Relaxed surfaces of HfV2O7 (Pa-3)

Miller indices refer to the conventional cell with roughly a = 8.8 Å. A slab's termination, or an adsorbate's site, needn't be the most stable one. Unless it was free, the lattice is the bulk crystal's, which may come from another functional.

A (100) slab with H added as an adsorbate (1 H, 4 Hf, 28 O and 8 V atoms), relaxed in r2SCAN with the first 26 atoms held:
41
Lattice="8.8741 0 0 0 8.8741 0 0 0 24.6919" pbc="T T F"
O 3.661 0.572 6.355
O 0.776 5.009 6.355
V 3.412 1.043 7.837
V 1.025 5.48 7.837
O 3.959 2.692 8.002
O 0.478 7.129 8.002
O 1.711 0.861 8.224
O 2.726 5.298 8.224
O 0.012 4.427 8.939
O 4.425 8.864 8.939
Hf 4.327 4.386 8.984
Hf 0.11 8.823 8.984
O 6.247 3.619 9.44
O 7.064 8.056 9.44
O 8.311 1.81 9.696
O 5 6.247 9.696
V 7.857 3.42 9.895
V 5.454 7.857 9.895
O 3.619 3.874 10.687
O 0.818 8.311 10.687
O 8.056 3.874 11.505
O 5.255 8.311 11.505
V 3.42 3.42 12.297
V 1.017 7.857 12.297
O 3.874 1.81 12.496
O 0.563 6.247 12.496
O 1.835 3.724 12.884
O 2.585 8.164 12.896
O 4.55 4.415 13.232
Hf 8.8 4.371 13.189
Hf 4.526 8.847 13.186
O 8.782 8.848 13.2
O 6.102 0.858 14.041
O 7.136 5.306 13.968
O 4.93 7.073 14.138
O 8.339 2.696 14.177
V 7.825 1.027 14.341
V 5.472 5.465 14.306
O 8.131 0.57 15.823
O 5.178 4.952 15.97
H 5.693 4.223 16.336

A (100) slab with H added as an adsorbate (1 H, 4 Hf, 28 O and 8 V atoms, net moment 1 μB), relaxed in r2SCAN with the first 26 atoms held:
41
Lattice="8.8741 0 0 0 8.8741 0 0 0 24.6919" pbc="T T F"
O 3.661 0.572 6.355
O 0.776 5.009 6.355
V 3.412 1.043 7.837
V 1.025 5.48 7.837
O 3.959 2.692 8.002
O 0.478 7.129 8.002
O 1.711 0.861 8.224
O 2.726 5.298 8.224
O 0.012 4.427 8.939
O 4.425 8.864 8.939
Hf 4.327 4.386 8.984
Hf 0.11 8.823 8.984
O 6.247 3.619 9.44
O 7.064 8.056 9.44
O 8.311 1.81 9.696
O 5 6.247 9.696
V 7.857 3.42 9.895
V 5.454 7.857 9.895
O 3.619 3.874 10.687
O 0.818 8.311 10.687
O 8.056 3.874 11.505
O 5.255 8.311 11.505
V 3.42 3.42 12.297
V 1.017 7.857 12.297
O 3.874 1.81 12.496
O 0.563 6.247 12.496
O 1.853 3.766 12.905
O 2.576 8.178 12.883
O 4.55 4.389 13.208
Hf 8.786 4.37 13.207
Hf 4.532 8.835 13.199
O 8.774 8.826 13.198
O 6.101 0.854 14.049
O 7.201 5.299 14.024
O 4.877 7.087 14.145
O 8.369 2.657 14.156
V 7.826 1.014 14.343
V 5.49 5.478 14.288
O 8.14 0.55 15.817
O 5.141 4.867 15.92
H 4.895 3.944 16.047

A (100) slab with H added as an adsorbate (1 H, 4 Hf, 28 O and 8 V atoms, net moment 1 μB), relaxed in r2SCAN with the first 26 atoms held:
41
Lattice="8.8741 0 0 0 8.8741 0 0 0 24.6919" pbc="T T F"
O 3.661 0.572 6.355
O 0.776 5.009 6.355
V 3.412 1.043 7.837
V 1.025 5.48 7.837
O 3.959 2.692 8.002
O 0.478 7.129 8.002
O 1.711 0.861 8.224
O 2.726 5.298 8.224
O 0.012 4.427 8.939
O 4.425 8.864 8.939
Hf 4.327 4.386 8.984
Hf 0.11 8.823 8.984
O 6.247 3.619 9.44
O 7.064 8.056 9.44
O 8.311 1.81 9.696
O 5 6.247 9.696
V 7.857 3.42 9.895
V 5.454 7.857 9.895
O 3.619 3.874 10.687
O 0.818 8.311 10.687
O 8.056 3.874 11.505
O 5.255 8.311 11.505
V 3.42 3.42 12.297
V 1.017 7.857 12.297
O 3.874 1.81 12.496
O 0.563 6.247 12.496
O 1.837 3.686 12.889
O 2.585 8.15 12.955
Hf 8.82 4.471 13.15
O 8.802 0.019 13.176
O 4.522 4.393 13.203
Hf 4.512 8.788 13.218
O 7.217 5.247 14.05
O 6.062 0.857 14.059
O 4.975 7.078 14.16
V 7.788 0.878 14.406
O 8.36 2.766 14.43
V 5.494 5.435 14.35
H 7.928 3.116 15.222
O 5.187 4.956 15.823
O 8.139 0.346 15.85

A (100) slab (4 Hf, 28 O and 8 V atoms), relaxed in HSE06+D4 with the first 26 atoms held:
40
Lattice="8.8741 0 0 0 8.8741 0 0 0 24.6919" pbc="T T F"
O 3.661 0.572 6.355
O 0.776 5.009 6.355
V 3.412 1.043 7.837
V 1.025 5.48 7.837
O 3.959 2.692 8.002
O 0.478 7.129 8.002
O 1.711 0.861 8.224
O 2.726 5.298 8.224
O 0.012 4.427 8.939
O 4.425 8.864 8.939
Hf 4.327 4.386 8.984
Hf 0.11 8.823 8.984
O 6.247 3.619 9.44
O 7.064 8.056 9.44
O 8.311 1.81 9.696
O 5 6.247 9.696
V 7.857 3.42 9.895
V 5.454 7.857 9.895
O 3.619 3.874 10.687
O 0.818 8.311 10.687
O 8.056 3.874 11.505
O 5.255 8.311 11.505
V 3.42 3.42 12.297
V 1.017 7.857 12.297
O 3.874 1.81 12.496
O 0.563 6.247 12.496
O 1.869 3.732 12.859
O 2.568 8.169 12.859
O 4.513 4.39 13.186
Hf 8.768 4.387 13.21
Hf 4.544 8.824 13.21
O 8.798 8.827 13.186
O 6.139 0.85 13.986
O 7.172 5.287 13.986
O 8.398 2.654 14.125
O 4.913 7.091 14.125
V 7.842 1.025 14.312
V 5.469 5.462 14.312
O 8.136 0.559 15.769
O 5.175 4.996 15.769

A (100) slab with H added as an adsorbate (1 H, 4 Hf, 28 O and 8 V atoms, net moment 1 μB), relaxed in HSE06+D4 with the first 26 atoms held:
41
Lattice="8.8741 0 0 0 8.8741 0 0 0 24.6919" pbc="T T F"
O 3.661 0.572 6.355
O 0.776 5.009 6.355
V 3.412 1.043 7.837
V 1.025 5.48 7.837
O 3.959 2.692 8.002
O 0.478 7.129 8.002
O 1.711 0.861 8.224
O 2.726 5.298 8.224
O 0.012 4.427 8.939
O 4.425 8.864 8.939
Hf 4.327 4.386 8.984
Hf 0.11 8.823 8.984
O 6.247 3.619 9.44
O 7.064 8.056 9.44
O 8.311 1.81 9.696
O 5 6.247 9.696
V 7.857 3.42 9.895
V 5.454 7.857 9.895
O 3.619 3.874 10.687
O 0.818 8.311 10.687
O 8.056 3.874 11.505
O 5.255 8.311 11.505
V 3.42 3.42 12.297
V 1.017 7.857 12.297
O 3.874 1.81 12.496
O 0.563 6.247 12.496
O 1.862 3.728 12.872
O 2.562 8.182 12.859
O 4.495 4.371 13.196
Hf 8.783 4.375 13.204
Hf 4.534 8.834 13.2
O 8.786 8.819 13.187
O 6.124 0.85 14.009
O 7.198 5.267 14.012
O 8.391 2.64 14.127
O 4.852 7.095 14.14
V 7.835 1.015 14.313
V 5.495 5.498 14.291
O 8.136 0.554 15.773
O 5.133 4.853 15.905
H 4.793 3.96 16.005
